Relaxed structures from a DFT study of these cases:
- an O vacancy with added N near the interface of amorphous Al2O3 on amorphous InGaZn4O7
- an O vacancy near the interface of amorphous Al2O3 on amorphous InGaZn4O7

They can include metastable forms and reference structures, such as a clean host or a free molecule. Learned potentials proposed many of the starting structures, and made any amorphous part.

A periodic cell (Al52Ga11In11NO154Zn44, charge -1), relaxed in r2SCAN:
273
Lattice="11 0 0 0 11 0 0 0 25.5228" pbc="T T T"
Al 3.615 1.34 0.055
Zn 3.546 4.378 0.058
Zn 0.549 1.32 0.217
O 5.497 3.87 0.187
O 8.562 7.754 0.178
Al 10.676 4.568 0.351
Zn 2.245 6.953 0.373
Zn 5.081 8.627 0.379
Ga 6.644 0.498 0.521
Zn 10.515 7.897 0.465
O 7.008 9.729 0.577
In 7.563 5.817 0.678
O 3.199 8.829 0.793
Zn 8.614 2.297 1.448
O 5.998 7.197 1.438
O 2.982 5.594 1.451
O 3.942 1.859 1.715
O 10.421 1.549 1.846
O 6.865 1.359 2.132
O 7.752 3.976 2.078
O 10.847 4.464 2.141
O 0.858 7.596 2.106
In 7.742 8.453 2.122
In 5.689 3.191 2.292
Zn 4.452 6.514 2.4
Zn 1.342 5.697 2.594
O 8.67 6.59 2.565
Zn 2.356 8.891 2.637
Zn 10.732 10.886 2.816
O 9.536 9.362 2.952
O 1.674 10.673 3.027
Ga 3.042 0.946 3.071
Zn 0.327 2.773 3.177
O 4.853 4.873 3.343
Zn 10.477 7.688 3.559
O 3.785 7.906 3.635
In 8.932 4.817 3.655
O 6.942 9.586 3.651
O 2.155 2.432 3.813
O 4.398 10.981 3.84
Zn 6.3 0.625 3.871
O 5.498 2.514 4.39
O 1.941 5.465 4.456
Zn 5.267 8.941 4.459
Ga 8.636 10.02 4.599
O 10.192 3.361 4.712
In 3.408 3.841 4.701
O 10.273 0.166 4.795
Zn 5.722 5.743 4.857
O 0.906 8.367 4.872
O 9.948 6.288 5.037
Zn 2.593 7.306 5.095
O 7.554 5.017 5.29
Zn 0.978 10.305 5.292
O 7.666 0.437 5.368
O 6.337 7.381 5.579
Zn 4.298 0.506 5.723
In 0.37 4.82 5.763
O 8.918 8.625 5.763
Zn 9.436 1.581 5.924
Ga 8.111 6.864 5.926
O 4.641 4.653 6.121
O 2.442 0.237 6.185
In 6.45 3.234 6.196
O 5.09 9.757 6.215
O 1.847 3.586 6.65
In 10.723 7.934 6.634
O 3.257 7.743 6.846
Zn 6.66 10.796 6.939
O 5.405 1.456 7.039
Zn 1.546 1.654 7.04
O 8.211 2.478 7.15
Zn 5.366 8.167 7.28
O 0.581 6.162 7.433
O 0.739 9.538 7.422
Zn 2.807 9.601 7.431
O 10.719 1.504 7.58
O 8.76 6.92 7.735
Zn 4.681 5.103 8.018
O 6.26 4.042 8.218
Zn 2.364 6.782 8.236
O 6.779 9.589 8.443
Ga 1.987 3.843 8.524
O 5.593 6.754 8.55
Zn 4.257 1.192 8.589
Zn 9.727 2.887 8.556
Zn 0.04 10.868 8.638
Zn 7.024 2.364 8.804
O 2.572 2.118 8.862
Zn 7.298 5.638 8.877
O 3.864 10.3 8.917
Zn 10.247 5.739 8.959
O 3.109 5.136 9.137
In 8.386 8.511 9.228
O 8.794 4.491 9.347
O 0.389 4.013 9.388
O 9.515 10.192 9.698
O 2.295 7.771 9.825
O 5.718 1.394 9.923
O 8.575 2.07 10.088
Zn 5.699 10.216 10.081
O 10.389 7.199 10.227
O 1.178 10.994 10.233
O 7.517 7.07 10.448
Zn 5.512 7.265 10.416
In 2.843 9.614 10.686
Ga 8.557 0.403 10.853
In 2.161 1.708 10.974
Ga 8.438 3.708 11.123
Ga 1.036 7.298 11.056
O 6.613 3.916 11.346
O 4.749 8.827 11.255
O 7.173 10.371 11.349
Ga 5.426 2.48 11.377
O 3.719 3.175 11.426
Zn 0.386 4.415 11.37
Zn 3.42 5.091 11.352
Zn 10.797 10.068 11.424
O 3.525 0.319 11.776
Zn 8.966 6.96 11.787
O 9.597 4.981 11.855
O 1.646 5.789 12.018
O 4.929 6.132 11.954
O 1.187 8.858 12.022
O 0.727 2.681 12.109
O 9.772 0.488 12.209
O 9.368 8.712 12.591
Zn 6.471 5.315 12.774
O 8.496 2.714 12.915
Zn 4.668 7.812 13.004
Zn 7.701 9.581 13.035
O 5.681 1.623 13.105
Ga 10.226 2.054 13.173
Al 4.149 0.515 13.386
O 7.987 6.255 13.622
Zn 10.971 8.671 13.662
Zn 9.656 5.285 13.856
O 2.943 7.48 13.891
Ga 7.141 2.44 14.115
Zn 1.623 2.705 14.142
Zn 4.353 3.242 14.074
O 2.822 4.425 14.108
Al 1.907 6.008 14.091
O 6.288 8.325 14.091
O 3.24 1.655 14.246
O 0.13 6.799 14.159
O 6.206 4.082 14.33
O 4.186 9.966 14.318
O 0.292 1.229 14.352
O 10.678 3.794 14.389
O 7.166 10.636 14.616
O 1.22 9.644 14.82
Al 2.809 8.89 14.924
Al 7.516 7.336 14.972
Al 5.732 9.761 15.252
Al 0.389 0.036 15.552
O 7.885 1.898 15.754
O 8.867 8.053 15.824
Al 8.101 0.174 15.978
Al 5.867 4.775 16.05
N 1.521 5.666 15.978
O 4.317 5.707 16.018
Al 0.115 6.785 16.001
O 9.727 10.523 15.962
Al 0.1 4.147 16.106
Al 2.964 4.409 16.143
O 1.664 3.1 16.2
O 4.641 3.251 16.159
O 6.813 6.376 16.259
O 9.86 5.623 16.427
O 5.333 0.185 16.538
O 3.106 8.359 16.568
O 6.154 8.862 16.709
O 7.363 4.166 16.95
O 0.273 8.244 17.043
Al 9.693 9.054 16.96
O 0.928 0.477 17.093
Al 4.879 1.798 17.128
O 10.055 3.148 17.166
Al 8.136 2.651 17.419
Al 3.475 6.454 17.439
Al 1.648 1.952 17.514
Al 8.453 5.444 17.478
O 7.722 10.881 17.705
Al 6.37 7.468 17.816
Al 1.874 8.638 17.815
O 3.319 1.509 17.952
O 3.142 4.688 17.967
Al 6.044 10.221 17.962
O 6.226 2.314 18.216
O 4.979 6.583 18.476
O 7.724 6.617 18.602
O 2.372 7.183 18.63
O 9.512 9.437 18.688
O 8.955 1.86 18.862
O 1.16 2.918 18.921
O 2.219 9.997 18.857
Al 10.281 3.147 19.007
O 9.117 4.572 19.048
O 6.018 8.825 19.118
Al 8.955 0.127 19.188
Al 3.322 0.315 19.249
O 5.081 0.111 19.32
Al 2.525 4.148 19.495
Al 5.758 3.081 19.705
O 3.96 3.082 20.132
O 6.44 4.681 20.066
O 1.129 5.273 20.063
Al 8.168 5.614 20.136
Al 5.178 5.917 20.096
Al 10.001 8.485 20.067
O 0.724 8.391 20.185
O 10.69 0.239 20.291
Al 2.01 6.943 20.34
Al 1.183 10.125 20.437
O 9.348 6.966 20.468
O 7.79 10.877 20.546
Al 5.05 8.628 20.584
O 3.559 5.562 20.66
Al 6.112 0.329 20.818
O 2.46 0.392 20.803
O 10.52 3.041 20.89
O 3.319 8.321 20.993
O 5.937 2.049 21.146
O 5.848 7.138 21.215
Al 0.549 4.362 21.423
Al 10.741 1.451 21.643
O 9.493 9.171 21.641
O 5.329 9.981 21.665
Al 4.307 2.603 21.852
O 8.349 5.537 22.026
O 2.156 3.768 22.056
O 1.822 6.627 22.152
Al 9.018 7.285 22.188
Al 8.425 10.509 22.22
O 0.963 10.036 22.388
O 9.245 1.153 22.535
Al 3.27 5.316 22.519
Al 2.352 0.305 22.59
O 3.972 1.133 22.782
O 4.708 4.061 22.833
Al 2.97 8.056 22.759
O 1.064 1.608 22.922
O 6.858 0.309 23.032
O 10.764 4.802 22.969
O 7.63 7.91 23.031
Al 5.968 7.2 23.1
O 4.201 6.809 23.185
Al 8.934 4.58 23.348
O 10.427 7.481 23.28
O 7.538 3.369 23.419
Al 10.618 9.294 23.388
Al 5.083 10.562 23.39
O 3.268 9.833 23.501
Al 7.908 1.654 23.575
Al 0.807 6.346 23.667
Al 1.635 3.247 23.773
O 8.974 9.946 23.892
Al 6.026 4.202 24.024
O 2.266 5.079 24.107
O 5.752 8.858 24.101
O 6.524 5.863 24.235
O 1.932 7.855 24.237
Al 7.705 8.89 24.554
O 3.01 2.724 24.766
Al 2.118 9.559 25.017
O 5.047 0.409 25.098
O 0.384 3.145 25.11
O 9.065 4.728 25.134
O 0.293 9.524 25.107
O 8.028 1.473 25.301
O 0.334 6.139 25.439
O 2.17 0.311 25.504

A periodic cell (Al52Ga11In11NO154Zn44, charge +4, net moment 1 μB), relaxed in r2SCAN:
273
Lattice="11 0 0 0 11 0 0 0 25.5228" pbc="T T T"
Al 3.629 1.353 0.043
O 5.554 3.846 0.178
Zn 3.596 4.301 0.201
O 8.604 7.744 0.197
Zn 0.579 1.3 0.328
Zn 2.253 6.979 0.437
Zn 5.109 8.64 0.427
Ga 6.644 0.484 0.535
Al 10.751 4.572 0.483
Zn 10.539 7.9 0.525
O 7.019 9.716 0.602
In 7.597 5.801 0.714
O 3.215 8.825 0.793
Zn 8.624 2.293 1.435
O 6.032 7.186 1.437
O 2.998 5.585 1.478
O 3.931 1.901 1.698
O 10.409 1.542 1.89
O 6.877 1.349 2.132
O 7.768 3.96 2.096
O 0.9 7.594 2.098
In 7.756 8.424 2.147
In 5.724 3.166 2.294
O 10.887 4.478 2.254
Zn 4.489 6.504 2.388
Zn 1.393 5.707 2.649
O 8.713 6.571 2.576
Zn 2.38 8.899 2.657
Zn 10.712 10.863 2.821
Ga 3.048 0.942 3.04
O 9.547 9.324 2.968
O 1.669 10.674 3.015
Zn 0.336 2.74 3.225
O 4.898 4.852 3.311
Zn 10.495 7.649 3.529
O 3.801 7.881 3.615
In 8.959 4.789 3.661
O 6.953 9.544 3.67
Zn 6.324 0.555 3.822
O 2.162 2.4 3.841
O 4.408 10.941 3.762
O 5.425 2.459 4.397
Zn 5.24 8.954 4.43
O 1.974 5.436 4.49
In 3.452 3.823 4.634
Ga 8.658 9.977 4.616
O 10.295 0.12 4.804
O 10.19 3.325 4.756
Zn 5.743 5.766 4.809
O 0.952 8.346 4.82
O 9.969 6.288 5.051
Zn 2.63 7.268 5.075
Zn 1.049 10.291 5.201
O 7.666 0.409 5.327
O 7.561 5.005 5.27
Zn 4.327 0.588 5.619
O 6.359 7.386 5.561
Zn 9.416 1.565 5.833
In 0.381 4.806 5.758
O 8.926 8.62 5.837
Ga 8.13 6.844 5.899
O 2.476 0.267 6.133
In 6.443 3.248 6.132
O 4.661 4.655 6.062
O 4.987 9.768 6.195
In 10.78 7.922 6.567
O 1.818 3.572 6.688
O 3.296 7.694 6.822
Zn 1.497 1.661 6.894
Zn 6.623 10.766 6.851
O 5.412 1.451 7.041
O 8.165 2.409 7.082
Zn 5.357 8.127 7.202
Zn 2.921 9.607 7.295
O 0.846 9.46 7.402
O 10.717 1.462 7.543
O 0.589 6.145 7.45
O 8.713 6.82 7.72
Zn 4.695 5.115 7.919
O 6.246 4.003 8.197
Zn 2.357 6.811 8.203
Zn 9.656 2.8 8.403
O 6.709 9.581 8.373
Zn 4.177 1.16 8.496
Ga 1.96 3.822 8.528
O 5.59 6.745 8.52
Zn 0.029 10.784 8.505
Zn 6.905 2.227 8.649
Zn 7.303 5.586 8.74
O 2.565 2.119 8.927
Zn 10.305 5.674 8.928
O 3.804 10.294 8.917
O 3.137 5.111 9.069
In 8.254 8.412 9.077
O 8.847 4.418 9.166
O 0.473 3.986 9.558
O 9.476 10.034 9.559
O 5.626 1.359 9.875
O 2.399 7.643 9.895
O 8.544 1.966 9.996
Zn 5.626 10.202 9.975
O 1.054 10.878 10.184
O 10.411 7.038 10.302
O 7.504 6.968 10.389
Zn 5.519 7.274 10.366
Ga 8.48 0.256 10.627
In 2.785 9.6 10.645
Ga 8.416 3.663 10.835
In 1.948 1.649 10.866
Zn 3.501 5.193 11.001
Ga 1.063 7.198 11.021
O 4.714 8.845 11.189
Zn 10.689 9.8 11.222
O 7.108 10.294 11.246
Ga 5.397 2.467 11.283
O 6.643 3.837 11.258
Zn 0.397 4.331 11.5
O 3.758 3.318 11.63
Zn 8.926 6.799 11.727
O 9.542 4.771 11.785
O 3.211 0.355 11.872
O 4.891 6.138 11.975
O 1.12 8.746 12.021
O 9.607 0.177 12.104
O 1.745 5.729 12.074
O 0.594 2.498 12.209
O 9.224 8.517 12.633
Zn 6.388 5.16 12.665
Zn 4.8 7.93 12.902
O 5.549 1.577 12.969
Ga 10.046 1.664 13.003
Zn 7.688 9.686 12.98
O 8.464 2.614 13.113
Al 3.987 0.763 13.368
O 7.913 6.014 13.508
Zn 4.177 3.609 13.603
Zn 10.839 8.566 13.595
Zn 9.155 4.507 13.689
Al 2.146 6.26 13.781
O 3.09 7.747 13.823
Ga 7.005 2.018 14.117
O 6.31 8.435 14.089
O 3.167 2.047 14.248
Zn 1.317 2.516 14.171
O 6.173 3.866 14.276
O 4.077 10.258 14.309
O 10.819 4.018 14.417
O 0.644 6.865 14.46
O 7.015 10.894 14.518
O 10.808 1.298 14.59
O 3.036 4.966 14.626
Al 2.595 9.246 14.58
O 0.942 9.791 14.639
Al 7.483 7.21 14.738
Al 5.626 9.822 15.262
O 9.062 7.68 15.477
Al 10.98 10.92 15.633
O 7.703 1.885 15.908
O 6.466 6.315 15.903
Al 10.665 6.985 15.855
Al 6.262 4.539 15.956
Al 7.832 0.113 16.128
Al 10.873 3.873 16.129
O 9.376 10.255 16.06
O 1.575 3.181 16.242
Al 3.107 4.097 16.157
O 4.771 3.442 16.353
N 4.116 8.709 16.446
O 2.744 8.893 16.373
O 5.4 0.217 16.623
O 6.774 9.091 16.635
O 10.362 5.494 16.708
O 4.433 7.513 16.858
O 0.79 0.455 17.029
O 7.69 4.295 16.995
O 0.026 8.229 17.075
Al 9.153 8.719 17.095
Al 4.956 1.844 17.238
O 9.976 2.952 17.276
Al 1.588 1.866 17.504
Al 6.401 7.439 17.512
Al 8.089 2.57 17.561
O 3.018 4.865 17.727
Al 8.844 5.479 17.662
O 8.212 7.137 17.822
O 7.651 0.158 17.924
O 3.309 1.525 17.907
Al 1.535 8.717 17.921
Al 6.087 10.27 18.09
Al 3.776 6.378 18.224
O 6.277 2.487 18.271
O 5.555 6.125 18.445
O 2.38 7.342 18.564
O 9.347 9.481 18.736
O 1.203 2.932 18.871
O 5.729 8.706 18.928
O 2.125 10.071 18.86
O 8.881 1.988 19.139
Al 10.323 3.096 19.124
O 9.307 4.676 19.193
Al 8.925 0.194 19.304
Al 3.311 0.323 19.275
O 5.087 0.165 19.382
Al 2.551 4.171 19.358
Al 5.849 3.123 19.826
Al 9.851 8.465 20.047
O 4.028 3.264 20.051
O 1.239 5.26 20.052
O 3.691 5.821 20.085
O 0.622 8.384 20.053
Al 5.469 5.9 20.202
O 10.651 0.294 20.3
O 6.71 4.645 20.315
Al 2.035 6.993 20.334
O 8.963 7.026 20.449
Al 8.385 5.339 20.525
Al 1.112 10.162 20.462
Al 4.998 8.644 20.584
O 7.735 10.836 20.611
O 2.42 0.45 20.8
O 10.659 3.077 20.94
Al 6.097 0.376 21.002
O 3.25 8.35 20.992
O 5.863 2.101 21.225
O 5.883 7.216 21.253
Al 0.767 4.346 21.478
Al 10.75 1.465 21.704
O 9.516 9.147 21.658
O 5.271 9.964 21.68
Al 4.164 2.711 21.881
O 2.401 3.758 22.084
O 1.926 6.502 22.134
O 8.679 5.492 22.241
Al 9.041 7.318 22.254
Al 8.433 10.483 22.25
O 0.946 10.069 22.36
O 9.235 1.155 22.538
Al 2.351 0.343 22.603
O 3.959 1.164 22.763
O 4.796 4.168 22.796
Al 3.337 5.323 22.783
Al 2.995 8.085 22.778
O 1.077 1.668 22.942
O 6.827 0.32 22.989
O 10.998 4.625 23.082
O 7.658 7.918 23.081
O 4.238 6.843 23.171
Al 5.998 7.251 23.175
O 10.524 7.457 23.221
O 7.626 3.38 23.442
Al 10.652 9.287 23.413
Al 5.059 10.545 23.428
Al 9.139 4.443 23.525
O 3.253 9.845 23.499
Al 7.895 1.644 23.584
Al 0.875 6.338 23.729
Al 1.613 3.279 23.867
O 8.997 9.943 23.905
Al 6.101 4.218 24.04
O 5.753 8.874 24.122
O 2.305 5.086 24.215
O 1.964 7.833 24.223
O 6.557 5.885 24.254
Al 7.744 8.892 24.612
O 3.072 2.745 24.731
Al 2.139 9.563 25.041
O 5.05 0.399 25.101
O 0.325 9.5 25.107
O 8.024 1.442 25.298
O 0.46 3.14 25.259
O 9.142 4.659 25.262
O 2.184 0.323 25.492
O 0.348 6.14 25.468

A periodic cell (Al52Ga11In11NO154Zn44, charge -1), relaxed in r2SCAN:
273
Lattice="11 0 0 0 11 0 0 0 25.5228" pbc="T T T"
Al 3.614 1.343 0.047
Zn 3.547 4.384 0.052
Zn 0.549 1.327 0.196
O 5.501 3.879 0.186
O 8.556 7.745 0.173
Al 10.669 4.572 0.352
Zn 2.232 6.963 0.39
Zn 5.08 8.628 0.386
Ga 6.642 0.49 0.525
Zn 10.507 7.895 0.46
O 7.004 9.721 0.579
In 7.556 5.81 0.679
O 3.2 8.835 0.794
Zn 8.617 2.285 1.445
O 2.981 5.592 1.444
O 5.999 7.193 1.435
O 3.947 1.854 1.708
O 10.427 1.541 1.832
O 6.871 1.35 2.134
O 7.757 3.965 2.069
O 10.844 4.458 2.143
O 0.871 7.59 2.102
In 7.747 8.446 2.119
In 5.695 3.18 2.281
Zn 4.452 6.507 2.388
Zn 1.345 5.686 2.589
O 8.665 6.58 2.556
Zn 2.364 8.894 2.638
Zn 10.746 10.874 2.796
O 9.549 9.352 2.935
O 1.685 10.672 3.014
Ga 3.054 0.94 3.07
Zn 0.333 2.755 3.166
O 4.851 4.861 3.32
Zn 10.486 7.682 3.545
In 8.944 4.802 3.636
O 3.802 7.907 3.618
O 6.96 9.594 3.638
O 2.159 2.423 3.806
Zn 6.303 0.627 3.879
O 4.402 10.978 3.851
O 5.51 2.514 4.378
O 1.956 5.461 4.445
Zn 5.29 8.929 4.441
Ga 8.65 10.021 4.584
O 10.2 3.344 4.704
In 3.419 3.827 4.688
O 10.286 0.161 4.773
Zn 5.738 5.721 4.821
O 0.914 8.366 4.858
O 9.958 6.279 5.012
Zn 2.601 7.309 5.066
O 7.567 4.997 5.27
Zn 0.979 10.304 5.298
O 7.693 0.447 5.356
O 6.342 7.36 5.54
Zn 4.303 0.454 5.75
In 0.382 4.806 5.738
O 8.92 8.615 5.743
Zn 9.452 1.579 5.908
Ga 8.115 6.85 5.891
O 4.658 4.645 6.097
O 2.451 0.211 6.207
In 6.464 3.22 6.183
O 5.179 9.752 6.195
O 1.867 3.571 6.62
In 10.726 7.925 6.607
O 3.277 7.775 6.802
Zn 6.708 10.801 6.942
O 5.425 1.45 7.031
Zn 1.562 1.646 7.035
O 8.227 2.473 7.15
Zn 5.36 8.161 7.245
O 0.59 6.153 7.397
O 0.693 9.558 7.394
Zn 2.741 9.576 7.503
O 10.733 1.494 7.563
O 8.748 6.887 7.698
Zn 4.703 5.105 7.979
O 6.272 4.041 8.205
Zn 2.395 6.763 8.161
Zn 9.739 2.876 8.542
Ga 1.996 3.849 8.49
O 5.594 6.764 8.525
O 6.835 9.616 8.461
Zn 4.28 1.207 8.583
Zn 0.041 10.877 8.651
Zn 7.047 2.368 8.799
O 2.596 2.14 8.868
Zn 7.303 5.639 8.856
Zn 10.231 5.725 8.897
O 3.884 10.323 8.902
O 3.12 5.156 9.077
In 8.436 8.492 9.197
O 0.376 3.998 9.313
O 8.79 4.486 9.346
O 2.201 7.952 9.606
O 9.533 10.189 9.721
O 5.739 1.418 9.927
O 8.601 2.067 10.097
O 10.327 7.246 10.112
Zn 5.728 10.219 10.072
O 1.175 0.031 10.254
O 7.517 7.075 10.425
Zn 5.529 7.266 10.394
In 2.854 9.652 10.675
Ga 8.554 0.394 10.846
Ga 1.021 7.34 10.86
In 2.173 1.749 10.978
Ga 8.449 3.721 11.118
O 4.743 8.828 11.212
O 6.628 3.952 11.343
Zn 0.399 4.43 11.294
Zn 3.44 5.149 11.284
Ga 5.437 2.523 11.363
O 3.732 3.228 11.443
Zn 10.812 10.053 11.438
O 7.176 10.371 11.379
O 3.549 0.359 11.744
O 1.658 5.822 11.697
Zn 8.961 6.959 11.746
O 9.622 5.003 11.835
O 4.952 6.155 11.961
O 1.195 8.81 11.964
O 0.696 2.704 12.1
O 9.752 0.436 12.235
O 9.42 8.649 12.627
Zn 6.502 5.342 12.785
O 8.483 2.704 12.893
Zn 4.74 7.874 12.976
Zn 7.774 9.591 13.049
O 5.674 1.674 13.1
Ga 10.199 2.021 13.122
Al 4.155 0.604 13.356
O 8.035 6.261 13.633
Zn 0.057 8.545 13.652
Zn 9.77 5.382 13.805
O 3.036 7.623 13.899
O 3.17 1.746 14.146
Ga 7.136 2.452 14.113
Zn 1.558 2.811 14.122
Zn 4.324 3.321 14.052
O 6.325 8.325 14.111
O 2.763 4.508 14.175
O 6.212 4.097 14.336
O 0.301 6.707 14.305
O 4.25 10.07 14.264
O 0.227 1.324 14.408
O 10.598 3.807 14.408
Al 2.134 6.179 14.375
O 7.2 10.634 14.614
O 1.211 9.707 14.724
Al 2.847 9.069 14.903
Al 7.571 7.346 14.987
Al 5.753 9.775 15.253
Al 0.369 0.05 15.521
O 7.809 1.899 15.767
O 8.972 7.961 15.854
Al 8.11 0.186 15.984
O 9.723 10.504 15.971
O 4.591 3.205 16.12
Al 10.82 3.876 16.135
Al 5.938 4.767 16.061
O 4.418 5.661 16.069
Al 2.997 4.397 16.206
N 1.931 6.025 16.21
Al 0.284 6.725 16.177
O 1.535 3.233 16.265
O 6.904 6.359 16.272
O 5.334 0.178 16.546
O 10.051 5.501 16.586
O 3.198 8.753 16.557
O 6.272 8.88 16.703
O 0.953 0.514 17.036
O 7.392 4.147 16.991
Al 9.744 9.034 16.968
Al 4.841 1.782 17.12
O 0.34 8.278 17.085
O 9.894 2.92 17.231
Al 1.62 1.987 17.538
Al 7.995 2.557 17.515
Al 8.483 5.438 17.507
Al 3.431 6.366 17.465
O 7.718 10.973 17.728
Al 6.378 7.463 17.817
Al 1.972 8.734 17.792
O 3.292 1.538 17.964
O 3.192 4.601 18.036
Al 6.047 10.23 17.966
O 6.174 2.328 18.215
O 4.993 6.561 18.464
O 7.735 6.616 18.619
O 2.47 7.289 18.648
O 9.494 9.445 18.69
O 2.183 10.066 18.9
O 1.094 2.916 18.951
O 8.814 1.89 19.055
Al 10.202 3.1 19.087
O 9.142 4.584 19.073
O 5.986 8.829 19.104
Al 8.935 0.133 19.237
O 5.074 0.13 19.329
Al 3.312 0.361 19.287
Al 2.524 4.137 19.568
Al 5.737 3.076 19.73
O 6.439 4.668 20.074
O 1.136 5.311 20.054
Al 5.184 5.914 20.088
Al 10.005 8.496 20.072
O 3.946 3.036 20.178
Al 8.173 5.62 20.152
O 0.724 8.41 20.218
O 10.675 0.264 20.3
Al 2.011 6.99 20.335
O 9.36 6.972 20.478
Al 1.174 10.15 20.462
Al 5.036 8.627 20.582
O 7.766 10.816 20.569
O 3.573 5.543 20.665
Al 6.106 0.316 20.835
O 2.453 0.425 20.844
O 10.499 3.062 20.945
O 3.314 8.328 21.012
O 5.95 2.038 21.164
O 5.846 7.14 21.207
Al 0.528 4.411 21.42
Al 10.734 1.461 21.674
O 9.505 9.178 21.654
O 5.311 9.975 21.672
Al 4.33 2.58 21.888
O 2.128 3.792 22.04
O 8.343 5.549 22.03
O 1.824 6.633 22.152
Al 9.024 7.297 22.195
Al 8.412 10.491 22.24
O 0.948 10.067 22.41
O 9.232 1.14 22.543
Al 3.265 5.317 22.515
Al 2.345 0.315 22.625
O 3.978 1.125 22.82
O 4.702 4.053 22.845
Al 2.974 8.051 22.772
O 1.059 1.624 22.946
O 6.847 0.299 23.042
O 10.753 4.835 22.974
O 7.627 7.927 23.019
Al 5.969 7.201 23.093
O 4.204 6.802 23.186
O 10.426 7.492 23.295
O 7.536 3.371 23.416
Al 8.928 4.588 23.35
Al 10.614 9.303 23.401
Al 5.077 10.548 23.402
O 3.264 9.825 23.508
Al 7.895 1.654 23.573
Al 0.807 6.354 23.673
Al 1.629 3.264 23.769
O 8.969 9.943 23.91
Al 6.028 4.208 24.024
O 2.262 5.08 24.103
O 5.747 8.849 24.105
O 6.532 5.867 24.225
O 1.93 7.853 24.245
Al 7.698 8.884 24.558
O 3.005 2.731 24.766
Al 2.116 9.558 25.022
O 5.043 0.395 25.111
O 0.379 3.156 25.107
O 9.059 4.728 25.136
O 0.292 9.525 25.121
O 8.017 1.472 25.299
O 0.33 6.14 25.444
O 2.168 0.317 25.479
